Relaxed point defects in LuSc6Au7O14 (P63/m)

Each is one defect in a periodic cell, named by the atoms that it adds and removes. Nearby atoms may have rearranged, and its site needn't be the most stable one. Unless it was free, the lattice is the bulk crystal's, which may come from another functional.

Sc in place of one O atom (Au14Lu2O27Sc13, charge -4, atomic moments summing to 0.7 μB), loosely relaxed in r2SCAN:
56
Lattice="-4.322 -7.486 0 -8.6441 0 0 0 0 -12.1626" pbc="T T T"
Sc -5.139 -4.525 -12.072
Sc -2.519 -2.319 -12.131
Sc -10.48 -5.467 -11.891
Lu -0.161 -0.164 -11.768
O -7.082 -4.912 -11.734
O -9.819 -3.627 -11.443
O -9.193 -7.043 -11.336
O -7.453 -1.776 -11.256
O -2.353 -0.33 -11.348
O -3.673 -5.738 -11.115
Au -4.669 -2.764 -9.91
Sc -3.637 -0.04 -9.793
Au -9.157 -5.105 -9.155
Au -6.325 -5.099 -9.213
Au -2.054 -2.614 -9.195
Au -7.212 -1.777 -9.182
Au -3.474 -5.4 -9.072
Au -0.887 -0.192 -9.04
O -7.236 -1.504 -7.119
O -9.17 -6.835 -6.961
O -3.586 -5.522 -7.018
O -9.803 -3.516 -6.936
O -4.298 -2.479 -6.944
O -1.951 -0.339 -6.901
O -6.718 -4.605 -6.838
Lu -12.909 -7.464 -6.191
Sc -10.37 -5.327 -6.158
Sc -7.964 -3.216 -6.083
Sc -2.442 -2.159 -6.099
Sc -5.441 -1.049 -6.051
Sc -7.366 -6.389 -6.028
Sc -4.897 -4.185 -6.012
O -8.611 -4.961 -5.073
O -11.043 -7.108 -5.017
O -5.461 -6.018 -5.016
O -3.017 -3.935 -4.955
O -6.163 -2.778 -4.99
O -9.167 -1.774 -5.041
O -3.64 -0.711 -4.997
Au -8.815 -5.062 -3.121
Au -11.15 -7.173 -2.97
Au -5.455 -6.125 -3.02
Au -6.15 -2.896 -3.001
Au -9.288 -1.779 -3.033
Au -3.76 -0.912 -3.037
Au -3.15 -3.971 -2.921
O -9.009 -5.21 -1.173
O -3.883 -1.095 -1.06
O -5.479 -6.272 -1.016
O -6.108 -2.993 -0.995
O -9.424 -1.784 -1.016
O -11.256 -7.227 -0.906
O -3.3 -4.016 -0.869
Sc -7.533 -6.583 -0.602
Sc -8.138 -3.406 -0.32
Sc -5.73 -1.176 -0.107

Au in place of one O atom (Au15Lu2O27Sc12, charge +1), loosely relaxed in r2SCAN:
56
Lattice="-4.322 -7.486 0 -8.6441 0 0 0 0 -12.1626" pbc="T T T"
Sc -7.378 -6.324 -12.157
Lu -4.304 -7.425 -11.869
O -9.231 -6.62 -11.19
O -6.763 -4.516 -11.249
O -9.796 -3.43 -11.239
O -4.326 -2.343 -11.227
O -7.265 -1.527 -11.112
O -2.014 -0.332 -11.116
Au -3.551 -4.617 -10.215
Au -6.767 -4.641 -9.195
Au -9.786 -3.514 -9.18
Au -12.433 -6.829 -9.064
Au -9.29 -6.7 -9.142
Au -4.366 -2.258 -9.141
Au -7.259 -1.782 -9.071
Au -2.04 -0.387 -9.079
O -6.792 -4.702 -7.151
O -9.301 -6.818 -7.11
O -9.876 -3.6 -7.14
O -4.332 -2.501 -7.117
O -7.379 -1.53 -7.052
O -1.896 -0.405 -7.058
O -3.704 -5.726 -6.984
Sc -7.449 -6.454 -6.112
Sc -10.526 -5.377 -6.116
Sc -4.938 -4.329 -6.141
Sc -8.03 -3.294 -6.098
Sc -2.481 -2.201 -6.101
Sc -5.536 -1.117 -6.043
Lu -8.648 -0.032 -5.89
O -8.658 -5.041 -5.124
O -3.104 -3.934 -5.097
O -6.175 -2.911 -5.126
O -3.691 -0.755 -5.097
O -10.991 -7.159 -4.997
O -5.676 -6.007 -5.024
O -9.306 -1.964 -5.041
Au -8.619 -4.977 -3.1
Au -3.091 -3.899 -3.063
Au -6.177 -2.795 -3.116
Au -3.694 -0.675 -3.067
Au -11.089 -7.063 -2.957
Au -5.561 -6.007 -2.984
Au -9.27 -1.78 -3.011
O -8.565 -4.905 -1.063
O -6.187 -2.645 -1.095
O -3.086 -3.862 -1.008
O -9.241 -1.64 -0.968
O -3.692 -0.594 -1.033
O -11.145 -6.974 -0.889
O -5.482 -5.984 -0.92
Sc -5.034 -4.079 -0.273
Sc -10.353 -5.205 -0.153
Sc -7.998 -3.105 -0.08
Sc -2.474 -2.04 -0.093
Sc -5.516 -0.917 -0.002

Au in place of one O atom (Au15Lu2O27Sc12, charge -1), loosely relaxed in r2SCAN:
56
Lattice="-4.322 -7.486 0 -8.6441 0 0 0 0 -12.1626" pbc="T T T"
Lu -12.937 -7.457 -11.848
O -7.225 -1.512 -11.474
O -6.794 -4.588 -11.286
O -9.751 -3.396 -11.274
O -4.368 -2.316 -11.256
O -9.202 -6.687 -11.218
O -2.028 -0.331 -11.128
Au -3.574 -4.973 -10.029
Au -9.282 -6.769 -9.159
Au -6.681 -4.934 -9.241
Au -9.896 -3.47 -9.235
Au -4.402 -2.362 -9.179
Au -12.227 -7.413 -9.072
Au -7.299 -2.41 -9.133
Au -2.041 -0.374 -9.07
O -6.768 -4.775 -7.195
O -9.955 -3.566 -7.192
O -9.311 -6.793 -7.113
O -4.366 -2.482 -7.135
O -3.716 -5.717 -6.978
O -1.897 -0.356 -7.028
O -7.401 -1.335 -6.795
Sc -8.024 -3.194 -6.3
Sc -4.939 -4.317 -6.184
Sc -7.475 -6.418 -6.089
Sc -10.545 -5.334 -6.144
Sc -2.51 -2.161 -6.14
Sc -5.591 -1.086 -6.034
Lu -4.338 -7.466 -5.775
O -8.656 -4.935 -5.185
O -6.187 -2.95 -5.19
O -3.122 -3.894 -5.096
O -9.365 -1.975 -5.072
O -3.702 -0.731 -5.111
O -5.725 -5.933 -4.991
O -10.958 -7.036 -4.945
Au -8.638 -4.935 -3.153
Au -6.147 -2.878 -3.191
Au -9.319 -1.798 -3.055
Au -3.677 -0.681 -3.099
Au -5.563 -5.987 -2.964
Au -3.099 -3.882 -3.049
Au -11.074 -6.963 -2.932
O -6.082 -2.805 -1.181
O -8.614 -4.952 -1.105
O -3.643 -0.63 -1.085
O -3.074 -3.885 -0.977
O -9.314 -1.654 -1.024
O -11.148 -6.873 -0.897
O -5.447 -5.992 -0.916
Sc -7.972 -3.095 -0.223
Sc -5.541 -0.94 -0.164
Sc -7.375 -6.354 -0.078
Sc -4.973 -4.118 -0.114
Sc -10.35 -5.199 -0.018
Sc -2.491 -2.066 -0.033

Au in place of one O atom (Au15Lu2O27Sc12, charge -3), loosely relaxed in r2SCAN:
56
Lattice="-4.322 -7.486 0 -8.6441 0 0 0 0 -12.1626" pbc="T T T"
Sc -7.947 -3.045 -12.058
Sc -2.609 -1.963 -12.033
Lu -4.418 -7.333 -11.874
O -3.623 -5.412 -11.575
O -9.382 -6.633 -11.549
O -4.472 -2.4 -11.436
O -6.693 -4.527 -11.197
O -7.249 -1.294 -11.197
O -2.123 -0.174 -11.098
Au -9.338 -3.271 -9.645
Au -10.33 -5.82 -9.301
Au -3.342 -3.405 -9.282
Au -7.381 -1.302 -9.168
Au -4.345 -6.088 -9.114
Au -6.746 -4.524 -9.143
Au -4.72 -0.863 -9.123
Au -2.05 -0.338 -9.074
O -6.772 -4.526 -7.086
O -7.384 -1.4 -7.122
O -1.94 -0.315 -7.052
O -9.187 -6.589 -6.955
O -9.804 -3.417 -6.97
O -4.248 -2.475 -6.936
O -3.652 -5.455 -6.846
Sc -5.455 -0.958 -6.25
Lu -4.296 -7.35 -6.133
Sc -7.435 -6.305 -6.062
Sc -10.431 -5.213 -6.124
Sc -8.025 -3.107 -6.056
Sc -4.896 -4.136 -5.997
Sc -2.445 -2.102 -6.045
O -10.995 -7.086 -5.13
O -6.176 -2.684 -5.1
O -3.679 -0.618 -5.07
O -5.62 -5.935 -5.039
O -8.57 -4.858 -5.004
O -3.026 -3.814 -4.981
O -9.23 -1.684 -4.952
Au -11.153 -7.102 -3.146
Au -6.233 -2.725 -3.105
Au -3.676 -0.606 -3.067
Au -5.631 -5.971 -3.028
Au -8.611 -4.783 -2.99
Au -2.988 -3.737 -3.006
Au -9.281 -1.701 -2.888
O -11.294 -7.178 -1.153
O -6.303 -2.75 -1.101
O -3.619 -0.586 -1.052
O -5.694 -5.987 -1.02
O -8.659 -4.672 -0.956
O -2.94 -3.629 -1.018
O -9.345 -1.755 -0.793
Sc -10.59 -5.4 -0.447
Sc -4.912 -4.132 -0.219
Sc -5.541 -0.955 -0.183
Sc -7.52 -6.224 -0.021

Au in place of one O atom (Au15Lu2O27Sc12, charge -2, atomic moments summing to 0.8 μB), loosely relaxed in r2SCAN:
56
Lattice="-4.322 -7.486 0 -8.6441 0 0 0 0 -12.1626" pbc="T T T"
Lu -4.421 -7.473 -12.064
Sc -10.548 -5.443 -12.084
Sc -7.937 -3.138 -12.105
Sc -2.635 -2.049 -12.005
O -9.264 -6.876 -11.55
O -4.532 -2.42 -11.512
O -7.214 -1.336 -11.28
O -3.832 -5.598 -11.156
O -6.737 -4.61 -11.199
O -2.046 -0.203 -11.139
Au -9.373 -3.048 -9.753
Au -9.83 -5.599 -9.302
Au -3.325 -2.919 -9.217
Au -7.332 -1.283 -9.232
Au -3.967 -5.618 -9.093
Au -6.796 -4.549 -9.145
Au -4.69 -0.629 -9.145
Au -1.897 -0.24 -9.084
O -7.432 -1.335 -7.171
O -6.811 -4.513 -7.097
O -3.738 -5.516 -7.045
O -9.869 -3.427 -6.963
O -4.28 -2.465 -6.951
O -1.904 -0.27 -7.042
O -9.242 -6.533 -6.949
Sc -5.497 -0.934 -6.3
Sc -7.458 -6.286 -6.073
Sc -10.455 -5.185 -6.07
Sc -8.066 -3.103 -6.107
Lu -4.324 -7.367 -6.015
Sc -4.957 -4.109 -6.03
Sc -2.483 -2.091 -6.047
O -6.222 -2.655 -5.155
O -11.019 -7.04 -5.104
O -5.633 -5.88 -5.062
O -3.716 -0.598 -5.121
O -8.602 -4.837 -4.991
O -3.113 -3.856 -4.96
O -9.269 -1.714 -4.962
Au -6.263 -2.763 -3.157
Au -11.144 -7.011 -3.1
Au -5.619 -5.953 -3.059
Au -3.656 -0.651 -3.122
Au -8.692 -4.83 -2.954
Au -3.049 -3.855 -2.925
Au -9.317 -1.784 -2.909
O -6.317 -2.896 -1.155
O -11.262 -7 -1.087
O -5.62 -6.007 -1.057
O -3.552 -0.688 -1.118
O -8.757 -4.792 -0.89
O -2.962 -3.894 -0.87
O -9.381 -1.89 -0.833
Sc -5.536 -1.025 -0.39
Sc -7.487 -6.32 -0.097
Sc -4.942 -4.21 -0.128

Au in place of one O atom (Au15Lu2O27Sc12, charge -4, atomic moments summing to 0.8 μB), loosely relaxed in r2SCAN:
56
Lattice="-4.322 -7.486 0 -8.6441 0 0 0 0 -12.1626" pbc="T T T"
Sc -7.93 -3.039 -12.058
Sc -2.594 -1.979 -11.954
Lu -4.407 -7.348 -11.851
O -9.37 -6.658 -11.596
O -3.607 -5.423 -11.569
O -4.493 -2.374 -11.464
O -7.205 -1.296 -11.265
O -6.685 -4.529 -11.197
O -2.129 -0.164 -11.123
Au -9.365 -3.265 -9.737
Au -10.272 -5.824 -9.294
Au -3.395 -3.413 -9.271
Au -7.43 -1.225 -9.187
Au -4.344 -6.081 -9.128
Au -6.758 -4.508 -9.135
Au -4.714 -0.87 -9.133
Au -2.06 -0.437 -9.058
O -6.78 -4.524 -7.072
O -7.371 -1.417 -7.096
O -9.822 -3.394 -6.953
O -1.98 -0.329 -6.998
O -9.184 -6.596 -6.93
O -3.657 -5.437 -6.855
O -4.247 -2.454 -6.881
Lu -4.308 -7.35 -6.202
Sc -5.467 -0.956 -6.244
Sc -10.433 -5.204 -6.15
Sc -8.034 -3.101 -6.058
Sc -7.437 -6.308 -6.045
Sc -4.9 -4.132 -5.998
Sc -2.453 -2.097 -5.989
O -11.025 -7.073 -5.149
O -6.19 -2.691 -5.1
O -5.608 -5.939 -5.04
O -8.58 -4.855 -5.002
O -3.031 -3.838 -4.958
O -3.699 -0.602 -5.039
O -9.22 -1.664 -4.941
Au -11.178 -7.089 -3.168
Au -6.231 -2.743 -3.115
Au -5.619 -5.973 -3.028
Au -8.616 -4.778 -2.991
Au -2.984 -3.741 -2.982
Au -3.667 -0.611 -3.048
Au -9.278 -1.69 -2.878
O -11.304 -7.155 -1.178
O -6.287 -2.786 -1.122
O -3.574 -0.602 -1.051
O -5.673 -5.977 -1.021
O -8.648 -4.668 -0.962
O -2.926 -3.622 -0.993
O -9.346 -1.76 -0.787
Sc -10.576 -5.398 -0.437
Sc -5.527 -0.958 -0.273
Sc -4.899 -4.133 -0.186
Sc -7.503 -6.232 -0.028

Au in place of one Lu atom (Au15LuO28Sc12, charge -2), relaxed in r2SCAN:
56
Lattice="-4.322 -7.486 0 -8.6441 0 0 0 0 -12.1626" pbc="T T T"
Sc -4.937 -4.288 -12.157
Sc -2.449 -2.137 -12.158
Sc -5.557 -1.059 -12.154
Au -4.316 -7.473 -12.131
O -4.313 -2.493 -11.185
O -9.282 -6.753 -11.147
O -3.591 -5.391 -11.059
O -6.781 -4.673 -11.146
O -9.841 -3.547 -11.147
O -7.177 -1.686 -11.056
O -2.139 -0.417 -11.068
Au -9.275 -6.752 -9.123
Au -3.661 -5.563 -9.081
Au -6.787 -4.66 -9.124
Au -9.846 -3.562 -9.122
Au -4.316 -2.492 -9.15
Au -7.304 -1.541 -9.081
Au -1.992 -0.384 -9.087
O -9.264 -6.758 -7.073
O -3.676 -5.63 -7.052
O -6.797 -4.639 -7.075
O -9.865 -3.567 -7.074
O -4.32 -2.492 -7.087
O -7.358 -1.48 -7.052
O -1.925 -0.368 -7.056
Lu -12.963 -7.484 -6.076
Sc -7.433 -6.412 -6.08
Sc -10.479 -5.325 -6.073
Sc -4.948 -4.252 -6.094
Sc -8.014 -3.231 -6.078
Sc -2.483 -2.158 -6.096
Sc -5.529 -1.071 -6.092
O -11.031 -7.115 -5.109
O -5.608 -5.999 -5.115
O -8.641 -4.991 -5.083
O -3.097 -3.916 -5.096
O -6.165 -2.843 -5.097
O -9.287 -1.859 -5.113
O -3.698 -0.724 -5.098
Au -10.972 -7.109 -3.078
Au -5.655 -5.948 -3.087
Au -9.299 -1.923 -3.082
Au -8.642 -4.996 -3.019
Au -3.11 -3.924 -3.048
Au -6.17 -2.829 -3.048
Au -3.683 -0.733 -3.048
O -10.823 -7.074 -1.095
O -5.772 -5.805 -1.111
O -9.351 -2.075 -1.101
O -8.638 -4.993 -0.985
O -3.107 -3.937 -1.025
O -6.167 -2.813 -1.026
O -3.67 -0.732 -1.024
Sc -7.393 -6.429 -0.014
Sc -10.5 -5.348 -0.014
Sc -8.013 -3.196 -0.014

Au in place of one Lu atom (Au15LuO28Sc12, charge -1, atomic moments summing to 1 μB), relaxed in r2SCAN:
56
Lattice="-4.322 -7.486 0 -8.6441 0 0 0 0 -12.1626" pbc="T T T"
Sc -4.942 -4.268 -12.151
Sc -10.508 -5.33 -12.115
Sc -5.555 -1.077 -12.117
O -9.256 -6.764 -11.157
O -6.793 -4.674 -11.161
O -9.857 -3.539 -11.153
O -4.283 -2.466 -11.176
O -1.864 -0.368 -11.191
O -3.623 -5.409 -11.052
O -7.22 -1.665 -11.059
Au -1.854 -0.362 -9.161
Au -9.268 -6.766 -9.119
Au -3.675 -5.564 -9.067
Au -6.803 -4.654 -9.132
Au -9.862 -3.561 -9.121
Au -4.3 -2.469 -9.137
Au -7.309 -1.535 -9.072
O -9.285 -6.768 -7.071
O -6.792 -4.632 -7.088
O -9.862 -3.581 -7.078
O -4.329 -2.485 -7.082
O -1.916 -0.369 -7.12
O -3.666 -5.629 -7.043
O -7.339 -1.475 -7.046
Lu -12.961 -7.485 -6.079
Sc -7.43 -6.415 -6.122
Sc -4.946 -4.253 -6.087
Sc -8.011 -3.231 -6.082
Sc -2.48 -2.157 -6.127
Sc -10.477 -5.327 -6.042
Sc -5.526 -1.069 -6.047
O -5.62 -6.007 -5.12
O -8.627 -5 -5.086
O -3.094 -3.903 -5.09
O -6.165 -2.852 -5.08
O -9.292 -1.858 -5.124
O -3.672 -0.716 -5.097
O -11.037 -7.114 -5.046
Au -5.651 -5.948 -3.094
Au -9.284 -1.92 -3.099
Au -11.104 -7.123 -3.004
Au -8.659 -5.016 -3.031
Au -3.097 -3.923 -3.046
Au -6.155 -2.83 -3.036
Au -3.691 -0.719 -3.049
O -5.735 -5.82 -1.108
O -9.332 -2.075 -1.115
O -11.093 -7.117 -0.975
O -8.672 -5.018 -0.991
O -3.099 -3.946 -1.015
O -6.163 -2.811 -1.007
O -3.7 -0.721 -1.01
Sc -7.402 -6.408 -0.051
Sc -2.448 -2.155 -0.054
Sc -8.014 -3.216 -0.016
Au -8.639 0.001 -0.002

Au in place of one Sc atom (Au15Lu2O28Sc11, charge -2), loosely relaxed in r2SCAN:
56
Lattice="-4.322 -7.486 0 -8.6441 0 0 0 0 -12.1626" pbc="T T T"
Sc -7.446 -6.427 -12.125
Sc -10.456 -5.311 -12.094
Sc -4.922 -4.248 -12.091
Sc -7.997 -3.22 -12.114
Sc -2.52 -2.129 -12.105
Lu -8.591 -0.031 -12.078
O -9.215 -6.577 -11.109
O -3.66 -5.647 -11.076
O -6.774 -4.653 -11.11
O -9.871 -3.536 -11.144
O -4.193 -2.639 -11.084
O -1.917 -0.354 -11.081
O -7.536 -1.585 -11.039
Au -9.247 -6.714 -9.126
Au -3.693 -5.672 -9.06
Au -6.785 -4.65 -9.094
Au -9.874 -3.551 -9.119
Au -4.291 -2.529 -9.103
Au -7.434 -1.49 -9.059
Au -1.882 -0.357 -9.063
O -9.249 -6.76 -7.086
O -6.787 -4.649 -7.053
O -9.871 -3.554 -7.075
O -4.312 -2.51 -7.06
O -3.712 -5.669 -7.02
O -7.398 -1.446 -7.025
O -1.871 -0.362 -7.02
Sc -5.531 -1.069 -6.163
Sc -7.43 -6.415 -6.079
Sc -10.478 -5.326 -6.119
Sc -4.946 -4.259 -6.06
Sc -8.018 -3.23 -6.088
Sc -2.483 -2.16 -6.079
Lu -8.643 -0.002 -5.898
O -10.965 -7.109 -5.118
O -8.655 -4.994 -5.094
O -3.086 -3.926 -5.082
O -6.173 -2.826 -5.134
O -3.711 -0.725 -5.127
O -5.643 -5.972 -5.028
O -9.296 -1.911 -5.045
Au -11.192 -6.888 -3.131
Au -6.222 -3.064 -3.123
Au -3.522 -0.681 -3.102
Au -5.589 -6.035 -2.97
Au -8.674 -4.999 -3.038
Au -3.105 -3.865 -3.023
Au -9.258 -1.87 -3.002
Au -5.67 -1.085 -1.15
O -11.294 -6.746 -1.134
O -6.271 -3.228 -1.11
O -3.35 -0.641 -1.101
O -8.663 -5.01 -1.008
O -3.104 -3.863 -0.995
O -9.243 -1.861 -0.986
O -5.573 -6.034 -0.943

Au in place of one Sc atom (Au15Lu2O28Sc11, charge -1, atomic moments summing to 0.9 μB), loosely relaxed in r2SCAN:
56
Lattice="-4.322 -7.486 0 -8.6441 0 0 0 0 -12.1626" pbc="T T T"
Sc -7.439 -6.444 -12.14
Sc -7.989 -3.222 -12.089
Sc -2.53 -2.116 -12.107
Sc -10.406 -5.295 -12.016
Sc -4.877 -4.272 -12.014
O -9.167 -6.551 -11.066
O -3.63 -5.707 -11.107
O -6.75 -4.648 -11.109
O -9.837 -3.514 -11.12
O -7.542 -1.556 -11.055
O -1.865 -0.339 -11.11
O -4.159 -2.668 -11.04
Au -9.223 -6.702 -9.082
Au -3.662 -5.663 -9.099
Au -6.773 -4.654 -9.086
Au -9.859 -3.533 -9.09
Au -4.28 -2.527 -9.063
Au -7.411 -1.513 -9.084
Au -1.907 -0.358 -9.095
O -3.69 -5.586 -7.076
O -7.329 -1.508 -7.053
O -1.991 -0.379 -7.058
O -9.266 -6.771 -7.039
O -6.805 -4.665 -7.042
O -9.887 -3.535 -7.044
O -4.326 -2.482 -7.019
Lu -0.021 -0.003 -6.2
Sc -10.49 -5.317 -6.103
Sc -4.96 -4.255 -6.079
Sc -8.032 -3.229 -6.077
Sc -5.539 -1.063 -6.078
Sc -7.448 -6.416 -6.03
Sc -2.497 -2.151 -6.021
O -11.086 -7.089 -5.147
O -5.59 -6.041 -5.064
O -8.666 -4.98 -5.065
O -6.182 -2.868 -5.098
O -9.268 -1.822 -5.075
O -3.728 -0.718 -5.053
O -3.107 -3.921 -5.048
Au -11.189 -6.731 -3.168
Au -6.146 -3.231 -3.113
Au -5.565 -6.087 -3.012
Au -8.657 -4.983 -3.016
Au -3.1 -3.848 -2.998
Au -9.259 -1.844 -3.03
Au -3.563 -0.696 -3.029
Au -6.084 -1.152 -1.284
O -11.153 -6.721 -1.16
O -6.154 -3.201 -1.098
O -3.418 -0.658 -1.055
O -5.561 -6.019 -0.988
O -8.638 -4.99 -0.993
O -3.093 -3.876 -0.976
O -9.267 -1.899 -1.011
Lu -8.59 -0.044 -0.006

Lu in place of one Au atom (Au41Lu7O84Sc36, charge +2), relaxed in r2SCAN:
168
Lattice="8.6441 0 -12.1626 -4.322 7.486 -12.1626 4.322 7.486 12.1626" pbc="T T T"
O 5.602 6.007 -19.266
O 2.391 7.111 -19.251
O 4.937 9.392 -19.258
Lu 4.32 7.487 -18.256
O 6.797 4.644 -17.28
O 6.252 7.867 -17.265
O 3.69 5.632 -17.245
O 0.63 6.774 -17.246
O 3.028 8.95 -17.218
O 5.568 11.022 -17.202
Au 6.784 4.639 -15.247
Au 3.699 5.646 -15.205
Au 0.625 6.774 -15.205
Au 6.226 7.87 -15.229
Au 3.044 8.947 -15.181
Au 5.56 11.038 -15.162
O 7.345 1.464 -13.19
O 6.766 4.641 -13.208
O 3.699 5.629 -13.165
O 0.627 6.774 -13.165
O -2.401 7.874 -13.164
O 6.24 7.88 -13.191
O 3.038 8.975 -13.147
O 5.547 11.046 -13.127
O 7.997 13.115 -13.145
Sc 8.015 3.223 -12.3
Sc 7.43 6.42 -12.301
Lu 8.643 0.003 -12.154
Sc 4.945 4.254 -12.161
Sc 1.838 5.329 -12.182
Sc -1.21 6.413 -12.181
Lu 4.326 7.486 -12.156
Sc 1.209 8.558 -12.165
Sc 6.804 9.643 -12.145
Sc 3.693 10.717 -12.133
Sc 6.16 12.811 -12.133
O 6.222 2.867 -11.158
O 3.104 3.931 -11.166
O 0.002 4.991 -11.182
O 8.644 4.991 -11.23
O 5.665 6 -11.154
O 2.395 7.108 -11.161
O -0.632 8.208 -11.166
O 8.016 8.151 -11.157
O 4.968 9.333 -11.14
O 1.837 10.326 -11.149
O 7.428 11.399 -11.148
O 4.322 12.477 -11.14
Au 9.246 1.949 -9.124
Au 6.264 2.902 -9.122
Au 3.105 3.921 -9.133
Au 0.004 4.99 -9.143
Lu 8.632 4.99 -9.124
Au -3.049 6.03 -9.132
Au 5.71 5.987 -9.124
Au 2.423 7.112 -9.132
Au 8.031 8.1 -9.121
Au -0.623 8.211 -9.132
Au 4.963 9.322 -9.113
Au 1.832 10.335 -9.115
Au 7.423 11.386 -9.115
Au 4.321 12.477 -9.102
Au 6.736 14.605 -9.114
O 6.224 2.86 -7.087
O 3.112 3.92 -7.1
O 0.002 4.991 -7.104
O 5.668 6.001 -7.094
O 2.405 7.119 -7.103
O -0.627 8.219 -7.098
O 8.012 8.152 -7.086
O 4.966 9.345 -7.086
O 1.849 10.334 -7.081
O 7.416 11.403 -7.082
O 4.323 12.476 -7.065
O 8.645 4.99 -7.018
Sc 5.535 1.067 -6.084
Sc 2.488 2.156 -6.088
Sc -0.625 3.229 -6.11
Sc 4.948 4.251 -6.095
Sc 1.841 5.328 -6.11
Sc -1.21 6.415 -6.11
Lu 4.327 7.487 -6.089
Sc 1.213 8.561 -6.089
Sc 9.855 8.563 -6.096
Sc -1.831 9.643 -6.094
Sc 6.803 9.645 -6.083
Sc 3.696 10.717 -6.068
Sc 0.633 11.744 -6.083
Sc 9.27 11.741 -6.089
Sc 6.16 12.812 -6.069
Sc 3.115 13.899 -6.068
Sc 8.016 3.223 -5.945
Sc 10.49 5.328 -5.948
Sc 7.432 6.419 -5.944
O 4.335 2.499 -5.095
O 1.226 3.564 -5.117
O 3.689 5.623 -5.102
O 0.625 6.764 -5.117
O 6.241 7.875 -5.053
O 3.034 8.962 -5.08
O -0.008 9.987 -5.094
O 8.644 9.969 -5.095
O 5.555 11.041 -5.082
O 2.465 12.128 -5.082
O 6.764 4.639 -5.039
O 9.284 6.796 -5.039
Au 1.238 3.554 -3.084
Au 3.701 5.643 -3.066
Au 0.627 6.782 -3.084
Au 11.683 8.945 -3.066
Au 1.91 0.379 -3.04
Au 4.324 2.502 -3.041
Au 6.782 4.639 -2.998
Au 9.273 6.782 -2.999
Au 6.23 7.863 -3.017
Au 3.041 8.948 -3.041
Au -0.004 9.979 -3.041
Au 8.651 9.976 -3.042
Au 5.556 11.045 -3.042
Au 2.467 12.123 -3.042
Au -0.626 13.131 -3.016
O 4.315 2.509 -0.988
O 1.244 3.538 -1.045
O 6.793 4.645 -0.963
O 3.704 5.629 -1.027
O 0.638 6.795 -1.045
O 9.27 6.767 -0.964
O 6.254 7.853 -0.983
O 3.025 8.955 -1
O -0.007 9.967 -0.988
O 8.66 9.981 -0.989
O 5.554 11.042 -1.002
O 2.464 12.127 -1.002
Sc 1.846 5.329 -0.136
Sc 2.489 2.155 0.003
Sc 4.95 4.259 0.019
Sc 7.435 6.415 0.03
Lu 4.321 7.483 0.008
Sc 1.213 8.564 0.005
Sc 9.858 8.556 0.017
Sc 6.808 9.646 -0.003
Sc 3.697 10.717 -0.018
Sc 0.629 11.739 -0.002
O 0.616 1.906 1.01
O 3.052 3.956 1.004
O 5.6 6.004 1.024
O 2.364 7.066 1.011
O 11.043 7.121 1.023
O 8.026 8.22 1.014
O 4.959 9.344 1.003
O 1.853 10.321 0.998
O 1.292 13.492 1.003
Au 3.001 3.975 3.041
Au 2.329 7.029 3.04
Au 8.037 8.22 3.048
Au 4.951 9.315 3.032
Au 1.845 10.326 3.031
Au 5.592 6.017 3.051
O 3.058 3.958 5.078
O 5.613 6 5.077
O 2.367 7.064 5.068
O 8.028 8.205 5.082
O 4.965 9.33 5.061
O 1.842 10.318 5.064
Lu 4.324 7.481 6.076
O 3.701 5.63 7.11
O 6.248 7.864 7.083
O 3.027 8.967 7.061
